Relaxed surfaces of VMg3NiCo (F-43m)

Miller indices refer to the conventional cell with roughly a = 11.4 Å. A slab's termination, or an adsorbate's site, needn't be the most stable one. Unless it was free, the lattice is the bulk crystal's, which may come from another functional.

A (111) slab (8 Co, 24 Mg, 8 Ni and 8 V atoms, net moment 0.4 μB), relaxed in r2SCAN with the first 20 atoms held:
48
Lattice="8.0759 0 0 -4.038 6.994 0 0 0 27.2398" pbc="T T F"
Mg -1.577 3.752 11.299
Mg 1.577 3.752 11.299
Mg 0 6.483 11.299
Co 0 1.453 11.452
Co -2.779 6.267 11.452
Co 2.779 6.267 11.452
Mg 2.469 1.425 12.954
Mg 5.607 1.425 12.954
Mg 4.038 4.143 12.954
V 0 0 13.366
Mg 0 2.842 13.874
Mg -1.577 5.573 13.874
Mg 1.577 5.573 13.874
Ni 1.258 0.727 15.37
Ni 6.817 0.727 15.37
Ni 4.038 5.541 15.37
Mg 4.038 0.52 15.516
Mg 2.469 3.237 15.516
Mg 5.607 3.237 15.516
Co 0 4.663 15.991
Mg 1.91 1.103 7.363
Mg 6.166 1.103 7.363
Mg 4.038 4.789 7.363
Ni 4.038 0.878 8.897
Mg 0 2.867 8.89
Ni 2.779 3.058 8.897
Ni 5.297 3.058 8.897
Mg -1.555 5.56 8.89
Mg 1.555 5.56 8.89
Co 0 0 9.253
V 1.975 1.14 10.131
V 6.101 1.14 10.131
V 4.038 4.713 10.131
Ni 4.038 2.331 10.926
V 0 2.386 16.735
V -1.971 5.801 16.735
V 1.971 5.801 16.735
Ni 0 0 17.427
Mg 2.49 1.438 17.896
Mg 5.586 1.438 17.896
Mg 4.038 4.119 17.896
Co -1.28 3.924 18.054
Co 1.28 3.924 18.054
Co 0 6.14 18.054
Mg 0 1.824 19.502
Mg -2.458 6.082 19.502
Mg 2.458 6.082 19.502
V 0 4.663 19.898

A (111) slab (16 Co, 48 Mg, 16 Ni and 16 V atoms, net moment 0.2 μB), relaxed in r2SCAN with the first 38 atoms held:
96
Lattice="8.0759 0 0 0 13.9879 0 0 0 27.7479" pbc="T T F"
Mg 0 1.82 11.808
Mg 2.461 6.084 11.808
Mg 5.615 6.084 11.808
Mg 4.038 8.814 11.808
Mg 1.577 13.078 11.808
Mg 6.499 13.078 11.808
Co 2.779 1.605 11.96
Co 5.297 1.605 11.96
Co 4.038 3.785 11.96
Co 1.259 8.599 11.96
Co 6.817 8.599 11.96
Co 0 10.779 11.96
Mg 1.569 3.757 13.462
Mg 6.507 3.757 13.462
Mg 0 6.474 13.462
Mg 2.469 10.751 13.462
Mg 5.607 10.751 13.462
Mg 4.038 13.468 13.462
V 4.038 2.331 13.874
V 0 9.325 13.874
Mg 1.577 0.91 14.382
Mg 6.499 0.91 14.382
Mg 4.038 5.173 14.382
Mg 2.461 7.904 14.382
Mg 5.615 7.904 14.382
Mg 0 12.167 14.382
Ni 4.038 0.878 15.878
Ni 2.78 3.058 15.878
Ni 5.296 3.058 15.878
Ni 0 7.872 15.878
Ni 1.258 10.052 15.878
Ni 6.817 10.052 15.878
Mg 0 2.851 16.024
Mg 1.569 5.569 16.024
Mg 6.507 5.569 16.024
Mg 4.038 9.845 16.024
Mg 2.469 12.562 16.024
Mg 5.607 12.562 16.024
V 0 4.647 7.357
Mg 2.422 3.236 7.823
Mg 5.654 3.236 7.823
Mg 0 7.44 7.848
Mg 4.038 0.165 7.86
Mg 1.923 10.438 7.879
Mg 6.153 10.438 7.879
Ni 0 3.198 9.339
Ni 1.263 5.39 9.334
Ni 6.813 5.39 9.334
Mg 1.55 0.882 9.421
Mg 6.526 0.882 9.421
Mg 4.038 5.212 9.412
Mg 2.495 7.896 9.418
Mg 5.581 7.896 9.418
Ni 4.038 10.209 9.414
Mg 0 12.19 9.406
Ni 2.782 12.388 9.412
Ni 5.294 12.388 9.412
Co 4.038 2.324 9.838
Co 0 9.339 9.78
V 4.038 0.045 10.646
V 2.065 3.475 10.634
V 6.011 3.475 10.634
V 0 7.05 10.633
V 1.977 10.467 10.644
V 6.099 10.467 10.644
Ni 0 4.663 11.376
Ni 4.038 11.661 11.45
Co 0 13.985 16.417
Co 4.038 6.995 16.488
V 1.993 1.148 17.238
V 6.083 1.148 17.238
V 4.038 4.708 17.247
V 2.063 8.135 17.243
V 6.013 8.135 17.243
V 0 11.689 17.234
Ni 4.038 2.316 17.97
Ni 0 9.34 17.973
Mg 1.538 3.755 18.419
Mg 6.538 3.755 18.419
Mg 0 6.447 18.411
Mg 2.493 10.786 18.411
Mg 5.583 10.786 18.411
Mg 4.038 13.437 18.422
Co 0 1.42 18.48
Co 1.231 13.279 18.47
Co 6.845 13.279 18.47
Co 2.761 6.25 18.559
Co 5.315 6.25 18.559
Co 4.038 8.47 18.563
Mg 2.3 1.301 19.978
Mg 5.775 1.301 19.978
Mg 4.038 4.123 19.989
Mg 1.595 8.437 19.986
Mg 6.481 8.437 19.986
Mg 0 11.379 19.973
V 4.038 6.984 20.394

A (110) slab (12 Co, 36 Mg, 12 Ni and 12 V atoms, net moment 0.1 μB), relaxed in r2SCAN:
72
Lattice="8.0759 0 0 0 11.4211 0 0 0 27.5738" pbc="T T F"
Mg 2.347 0.26 7.26
Mg 5.729 0.26 7.26
Mg 1.993 3.235 7.52
Mg 6.083 3.235 7.52
Co 0 1.541 8.254
Ni 4.038 1.88 8.555
V 0 10.834 8.717
Mg 4.038 5.962 9.622
Mg 4.038 10.718 9.606
V 1.933 1.361 9.695
V 6.143 1.361 9.695
Mg 0 8.003 9.717
Mg 0 3.612 9.781
Ni 2.787 3.635 9.898
Ni 5.289 3.635 9.898
Co 1.575 10.39 9.966
Co 6.501 10.39 9.966
Co 0 0.763 10.891
Ni 4.038 1.845 11.056
Mg 1.567 5.624 11.332
Mg 6.509 5.624 11.332
Mg 2.508 8.425 11.333
Mg 5.568 8.425 11.333
V 0 9.92 11.675
V 4.038 4.232 11.84
Mg 1.567 2.761 12.211
Mg 6.509 2.761 12.211
Mg 2.481 11.355 12.235
Mg 5.595 11.355 12.235
Co 4.038 6.518 12.509
Ni 0 7.594 12.515
Mg 0 0.519 13.787
Mg 4.038 2.12 13.787
Co 2.777 4.743 13.787
Co 5.299 4.743 13.787
Mg 0 4.988 13.787
V 2.064 7.015 13.787
V 6.012 7.015 13.787
Mg 4.038 9.09 13.787
Ni 1.25 9.383 13.787
Ni 6.826 9.383 13.787
Co 4.038 6.518 15.065
Ni 0 7.594 15.059
Mg 2.481 11.355 15.339
Mg 5.595 11.355 15.339
Mg 1.567 2.761 15.363
Mg 6.509 2.761 15.363
V 4.038 4.232 15.733
V 0 9.92 15.899
Mg 1.567 5.624 16.241
Mg 6.509 5.624 16.241
Mg 2.508 8.425 16.241
Mg 5.568 8.425 16.241
Ni 4.038 1.845 16.518
Co 0 0.763 16.683
Co 1.575 10.39 17.608
Co 6.501 10.39 17.608
Ni 2.787 3.635 17.676
Ni 5.289 3.635 17.676
Mg 0 3.612 17.793
V 1.933 1.361 17.879
V 6.143 1.361 17.879
Mg 0 8.003 17.857
Mg 4.038 5.962 17.952
Mg 4.038 10.718 17.968
V 0 10.834 18.856
Ni 4.038 1.88 19.018
Co 0 1.541 19.32
Mg 1.993 3.235 20.054
Mg 6.083 3.235 20.054
Mg 2.347 0.26 20.314
Mg 5.729 0.26 20.314

A (331) slab (16 Co, 48 Mg, 16 Ni and 16 V atoms, net moment 0.2 μB), relaxed in r2SCAN with the first 45 atoms held:
96
Lattice="8.0759 0 0 4.038 17.6011 0 0 0 27.8744" pbc="T T F"
Co 4.038 7.062 11.522
Mg 8.076 12.652 11.497
Mg 1.577 3.344 12.071
Mg 6.499 3.344 12.071
Mg 4.038 9.883 12.15
Ni 6.817 10.13 12.092
Ni 9.334 10.13 12.092
Mg 6.499 15.184 12.52
Mg 9.653 15.184 12.52
V 2.056 7.849 12.629
V 6.02 7.849 12.629
V 4.038 16.692 12.582
Mg 2.469 0.566 12.734
Mg 5.607 0.566 12.734
Mg 8.076 5.876 13.094
Co 2.779 5.618 13.155
Co 5.297 5.618 13.155
Mg 5.607 12.403 13.168
Mg 10.545 12.403 13.168
Ni 8.076 8.686 13.725
Mg 4.038 3.086 13.752
Ni 4.038 14.594 13.895
Co 4.038 7.64 13.972
V 8.076 11.15 13.963
Mg 8.076 1.535 14.118
Co 8.076 13.547 14.142
Mg 2.461 9.828 14.692
Mg 5.615 9.828 14.692
Ni 5.296 16.614 14.712
Ni 10.855 16.614 14.712
Mg 8.076 16.368 14.77
Mg 1.577 4.067 15.141
Mg 6.499 4.067 15.141
V 4.038 5.575 15.202
V 6.094 14.333 15.25
V 10.058 14.333 15.25
Mg 6.507 7.051 15.354
Mg 9.645 7.051 15.354
Mg 4.038 12.36 15.715
Mg 2.469 1.286 15.788
Mg 5.607 1.286 15.788
Co 6.817 12.103 15.775
Co 9.335 12.103 15.775
Ni 4.038 15.171 16.345
Mg 8.076 9.571 16.372
Mg 1.998 2.731 7.406
Mg 6.078 2.731 7.406
Mg 6.394 17.378 7.817
Mg 9.757 17.378 7.817
Co 8.076 1.255 8.499
Ni 4.038 1.642 8.723
Mg 4.038 5.847 8.85
V 4.038 16.893 9.413
Mg 8.076 3.603 9.531
Ni 2.785 3.661 9.629
Ni 5.291 3.661 9.629
V 1.931 1.397 9.944
V 6.145 1.397 9.944
Mg 2.169 8.829 10.021
Mg 5.907 8.829 10.021
Mg 8.076 16.959 10.324
Mg 1.564 5.95 10.552
Mg 6.512 5.95 10.552
Co 5.598 16.742 10.738
Co 10.554 16.742 10.738
Mg 4.038 14.377 11.054
Ni 4.038 2.173 11.163
Co 8.076 1.091 11.266
Ni 8.076 8.083 11.339
V 4.038 4.668 11.389
Ni 4.038 3.431 16.479
Co 8.076 14.135 16.587
V 8.076 0.032 16.652
Co 8.076 2.425 16.869
Mg 4.038 7.797 16.936
Ni 2.789 5.444 17.206
Ni 5.287 5.444 17.206
Mg 8.076 5.456 17.325
Mg 6.552 16.257 17.342
Mg 9.599 16.257 17.342
V 8.076 12.119 17.785
V 1.926 3.279 17.918
V 6.15 3.279 17.918
Mg 5.592 13.542 17.949
Mg 10.559 13.542 17.949
Co 1.573 0.893 18.186
Co 6.503 0.893 18.186
Mg 4.038 1.284 18.48
Ni 4.038 4.037 18.909
Mg 4.038 16.218 18.993
V 8.076 1.595 19.305
Co 8.076 3.775 19.274
Mg 1.991 5.588 19.618
Mg 6.085 5.588 19.618
Mg 2.343 2.746 20.538
Mg 5.733 2.746 20.538

A (100) slab (8 Co, 24 Mg, 8 Ni and 8 V atoms, net moment 1.6 μB), relaxed in r2SCAN with the first 19 atoms held:
48
Lattice="8.0759 0 0 0 8.0759 0 0 0 25.4173" pbc="T T F"
Ni 1.258 4.038 10.647
Ni 6.817 4.038 10.647
Mg 4.038 4.038 10.901
Mg 2.461 1.577 11.537
Mg 5.615 1.577 11.537
Mg 2.461 6.499 11.537
Mg 5.615 6.499 11.537
Mg 0 0 12.173
Ni 0 2.78 12.427
Ni 0 5.296 12.427
V 2.056 4.038 12.991
V 6.02 4.038 12.991
Co 4.038 2.779 13.502
Co 4.038 5.297 13.502
Mg 4.038 0 13.767
Mg 1.569 1.569 14.392
Mg 6.507 1.569 14.392
Mg 1.569 6.507 14.392
Mg 6.507 6.507 14.392
V 1.765 0 7.231
V 6.311 0 7.231
Co 0 1.35 7.932
Mg 0 4.038 7.929
Co 0 6.726 7.932
Mg 2.453 2.47 8.652
Mg 5.623 2.47 8.652
Mg 2.453 5.606 8.652
Mg 5.623 5.606 8.652
Mg 4.038 0 9.295
Co 1.257 0 9.6
Co 6.819 0 9.6
V 0 2.029 10.094
V 0 6.047 10.094
Mg 0 4.038 15.107
Co 2.766 4.038 15.264
Co 5.31 4.038 15.264
V 4.038 2.106 15.794
V 4.038 5.97 15.794
Ni 2.72 0 16.25
Ni 5.355 0 16.25
Mg 0 0 16.558
Mg 1.634 2.389 17.32
Mg 6.442 2.389 17.32
Mg 1.634 5.687 17.32
Mg 6.442 5.687 17.32
Ni 4.038 1.284 17.838
Ni 4.038 6.792 17.838
Mg 4.038 4.038 17.943
